Relaxed surfaces of NHf2C2Ta (P63/mmc)

Miller indices refer to the conventional cell with roughly a = 3.2 Å, c = 16.1 Å. A slab's termination, or an adsorbate's site, needn't be the most stable one. Unless it was free, the lattice is the bulk crystal's, which may come from another functional.

A (10-10) slab (16 C, 16 Hf, 8 N and 8 Ta atoms), relaxed in r2SCAN:
48
Lattice="3.2073 0 0 0 15.7721 0 0 0 28.8882" pbc="T T F"
Ta 0 11.829 7.827
C 1.604 10.445 8.412
C 1.604 13.213 8.412
Hf 0 9.267 9.421
Hf 0 14.391 9.421
N 1.604 0.002 10.33
N 1.604 7.884 10.33
Ta 1.604 11.829 10.311
C 0 10.492 11.22
C 0 13.166 11.22
Hf 0 1.287 11.294
Hf 0 6.599 11.294
C 1.604 2.602 12.073
C 1.604 5.284 12.073
Hf 1.604 9.29 12.151
Hf 1.604 14.368 12.151
N 0 0.029 13.034
Ta 0 3.943 12.964
N 0 7.857 13.034
Ta 0 11.829 13.076
Hf 1.604 1.408 13.993
Hf 1.604 6.478 13.993
C 1.604 10.521 14.005
C 1.604 13.137 14.005
C 0 2.635 14.883
C 0 5.251 14.883
Hf 0 9.294 14.896
Hf 0 14.364 14.896
Ta 1.604 3.943 15.812
N 1.604 7.915 15.854
Ta 1.604 11.829 15.924
N 1.604 15.743 15.854
Hf 0 1.404 16.738
Hf 0 6.482 16.738
C 0 10.488 16.816
C 0 13.17 16.816
Hf 1.604 9.173 17.594
Hf 1.604 14.485 17.594
C 1.604 2.606 17.668
C 1.604 5.28 17.668
Ta 0 3.943 18.577
N 0 7.888 18.559
N 0 15.77 18.559
Hf 1.604 1.381 19.467
Hf 1.604 6.505 19.467
C 0 2.559 20.477
C 0 5.327 20.477
Ta 1.604 3.943 21.061

A (10-12) slab (16 C, 16 Hf, 8 N and 8 Ta atoms), relaxed in r2SCAN:
48
Lattice="3.2073 0 0 0 16.7218 0 0 0 25.4795" pbc="T T F"
Ta 0 10.942 7.717
C 1.604 9.456 7.816
Hf 0 16.574 7.798
Hf 0 8.022 8.413
C 1.604 12.066 8.692
C 1.604 0.864 8.808
N 1.604 6.434 8.835
N 0 15.004 9.022
Hf 0 4.919 9.354
C 1.604 3.426 9.689
Hf 0 13.029 9.9
Ta 0 1.902 10.114
Ta 1.604 10.196 10.074
Hf 1.604 15.841 10.301
C 0 8.626 10.493
Hf 1.604 7.199 11.015
C 0 11.183 11.343
N 0 5.562 11.392
C 0 0.027 11.539
N 1.604 13.96 11.459
Hf 1.604 3.955 11.884
C 0 2.504 12.313
Hf 1.604 12.058 12.603
Ta 0 9.295 12.683
Ta 1.604 0.967 12.796
Hf 0 14.926 12.877
C 1.604 7.758 13.166
Hf 0 6.307 13.595
C 1.604 10.235 13.94
N 0 13.024 14.021
N 1.604 4.701 14.087
C 1.604 15.801 14.137
Hf 0 3.063 14.464
C 1.604 1.637 14.986
Hf 0 11.143 15.178
Ta 0 0.066 15.406
Ta 1.604 8.361 15.365
Hf 1.604 13.955 15.58
C 0 6.836 15.79
Hf 1.604 5.343 16.126
N 1.604 11.98 16.457
N 0 3.828 16.644
C 0 9.398 16.672
C 0 14.918 16.787
Hf 1.604 2.24 17.066
C 0 0.807 17.664
Hf 1.604 10.41 17.681
Ta 1.604 16.043 17.763

A (20-21) slab (32 C, 32 Hf, 16 N and 16 Ta atoms), relaxed in r2SCAN with the first 51 atoms held:
96
Lattice="3.2073 0 0 1.6037 31.6662 0 0 0 29.5264" pbc="T T F"
Hf 1.604 8.843 11.888
N 1.604 31.179 11.996
Hf 3.207 21.849 12.104
Ta 3.207 3.441 12.342
Hf 1.604 13.912 12.335
C 3.207 25.854 12.457
N 3.207 7.368 12.688
C 1.604 17.917 12.687
C 3.207 28.486 12.689
C 1.604 20.549 12.919
Hf 1.604 0.825 13.041
Ta 3.207 11.296 13.034
Hf 1.604 24.554 13.272
N 3.207 15.224 13.38
Hf 1.604 5.894 13.488
Ta 3.207 19.152 13.726
Hf 1.604 29.623 13.718
C 1.604 9.899 13.84
C 3.207 1.962 14.071
C 1.604 12.531 14.072
N 3.207 23.08 14.071
C 3.207 4.594 14.303
Hf 1.604 16.536 14.425
Ta 3.207 27.007 14.417
Hf 3.207 8.599 14.655
N 3.207 30.935 14.763
Hf 1.604 21.605 14.871
Ta 1.604 3.197 15.109
Hf 3.207 13.668 15.102
C 1.604 25.61 15.224
N 1.604 7.125 15.455
C 3.207 17.673 15.454
C 1.604 28.242 15.456
C 3.207 20.305 15.686
Hf 3.207 0.581 15.808
Ta 1.604 11.053 15.801
Hf 3.207 24.31 16.039
N 1.604 14.98 16.147
Hf 3.207 5.65 16.255
Ta 1.604 18.908 16.493
Hf 3.207 29.38 16.485
C 3.207 9.655 16.607
C 1.604 1.718 16.838
C 3.207 12.287 16.839
N 1.604 22.836 16.838
C 1.604 4.351 17.07
Hf 3.207 16.292 17.192
Ta 1.604 26.764 17.184
Hf 1.604 8.356 17.422
N 1.604 30.692 17.53
Hf 3.207 21.361 17.638
Ta 3.207 11.773 7.817
C 1.604 10.337 8.273
C 1.604 13.102 8.519
Hf 3.207 9.066 9.172
Ta 3.207 27.353 9.186
N 3.207 31.601 9.55
Hf 3.207 14.19 9.631
C 1.604 25.94 9.637
C 1.604 28.664 9.866
N 1.604 7.613 9.964
Hf 3.207 0.94 10.319
Ta 1.604 11.548 10.282
Hf 3.207 24.72 10.574
N 1.604 15.495 10.671
Hf 3.207 6.239 10.826
Hf 3.207 29.936 10.767
C 3.207 10.131 11.067
C 3.207 12.799 11.302
N 1.604 23.226 11.318
C 1.604 2.269 11.376
C 1.604 4.896 11.503
Ta 1.604 27.23 11.666
Hf 3.207 16.679 11.762
Hf 1.604 13.527 17.765
Ta 3.207 2.972 17.863
C 3.207 25.348 18.019
N 3.207 6.967 18.214
C 1.604 17.407 18.223
C 3.207 28.016 18.265
C 1.604 20.078 18.458
Hf 1.604 0.351 18.631
Hf 1.604 23.978 18.695
N 3.207 14.711 18.856
Hf 1.604 5.474 18.956
Hf 1.604 29.22 19.11
Ta 3.207 18.661 19.243
N 3.207 22.608 19.558
C 3.207 1.489 19.666
C 3.207 4.228 19.876
Hf 1.604 16.019 19.897
Ta 1.604 2.82 20.355
Hf 1.604 21.147 20.352
C 3.207 17.108 21.007
C 3.207 19.876 21.25
Ta 1.604 18.44 21.708

A (10-11) slab (16 C, 16 Hf, 8 N and 8 Ta atoms), relaxed in r2SCAN with the first 19 atoms held:
48
Lattice="3.2073 0 0 1.6037 16.0148 0 0 0 27.3099" pbc="T T F"
Ta 3.207 2.92 11.603
Hf 1.604 8.341 11.618
Hf 1.604 0.253 12.074
N 3.207 6.803 12.287
Hf 1.604 13.353 12.501
Hf 1.604 5.265 12.956
Ta 3.207 10.686 12.971
C 3.207 1.297 13.198
C 3.207 3.9 13.656
C 1.604 9.224 13.654
N 3.207 14.569 13.655
C 1.604 11.827 14.112
Ta 1.604 2.438 14.339
Hf 3.207 7.859 14.353
Hf 1.604 15.786 14.809
N 1.604 6.321 15.023
Hf 3.207 12.871 15.236
Hf 3.207 4.783 15.692
Ta 1.604 10.204 15.707
Ta 3.207 11.5 7.793
C 1.604 10.051 8.113
N 3.207 15.697 8.516
C 1.604 12.745 8.582
Hf 3.207 8.748 8.937
Hf 3.207 0.623 9.369
N 1.604 7.245 9.601
Hf 3.207 13.939 9.586
Ta 1.604 11.151 10.249
Hf 3.207 5.831 10.342
C 1.604 1.843 10.54
C 1.604 4.433 10.902
C 3.207 9.675 10.908
N 1.604 15.099 10.931
C 3.207 12.323 11.356
C 1.604 0.802 15.965
C 1.604 3.446 16.411
C 3.207 8.73 16.41
N 1.604 14.041 16.403
C 3.207 11.35 16.889
Hf 1.604 7.304 16.966
Ta 3.207 1.974 17.072
Hf 3.207 15.296 17.615
N 3.207 5.887 17.714
Hf 1.604 12.463 17.845
Hf 1.604 4.375 18.378
C 3.207 0.334 18.737
C 3.207 3.049 19.186
Ta 1.604 1.603 19.535

A (10-14) slab (20 C, 20 Hf, 10 N and 10 Ta atoms), relaxed in r2SCAN:
60
Lattice="3.2073 0 0 0 19.2925 0 0 0 25.589" pbc="T T F"
C 1.604 9.846 7.579
Hf 0 14.941 7.709
C 0 6.436 8.14
C 0 19.238 8.229
Hf 1.604 1.564 8.336
N 0 3.192 8.254
Hf 1.604 4.893 8.298
Ta 1.604 8.018 8.354
N 0 12.995 8.374
Ta 1.604 17.735 8.4
Hf 0 10.713 8.633
C 1.604 15.506 9.018
C 0 8.616 9.764
Hf 1.604 13.371 9.822
N 1.604 1.636 10.473
Hf 0 3.332 10.545
C 1.604 4.856 10.467
Ta 0 6.446 10.546
N 1.604 11.282 10.541
Ta 0 16.08 10.548
C 1.604 17.695 10.546
Hf 0 19.248 10.534
Hf 1.604 9.145 11.206
C 0 13.96 11.323
C 1.604 7.032 12.028
Hf 0 11.867 12.086
N 0 0.048 12.795
Hf 1.604 1.728 12.822
C 0 3.27 12.772
Ta 1.604 4.889 12.751
N 0 9.695 12.795
Ta 1.604 14.5 12.838
C 0 16.12 12.817
Hf 1.604 17.662 12.767
Hf 0 7.522 13.503
C 1.604 12.357 13.562
C 0 5.429 14.266
Hf 1.604 10.245 14.383
C 1.604 1.695 15.043
Ta 0 3.309 15.041
N 1.604 8.107 15.048
Ta 0 12.943 15.043
Hf 0 16.057 15.044
Hf 0 0.142 15.055
C 1.604 14.534 15.122
N 1.604 17.753 15.116
Hf 1.604 6.018 15.767
C 0 10.774 15.825
C 1.604 3.884 16.571
Hf 0 8.676 16.956
Ta 1.604 1.655 17.189
N 0 6.394 17.215
Ta 1.604 11.371 17.235
Hf 1.604 14.496 17.291
N 0 16.198 17.335
Hf 1.604 17.826 17.253
C 0 0.151 17.36
C 0 12.953 17.449
Hf 0 4.448 17.88
C 1.604 9.544 18.01
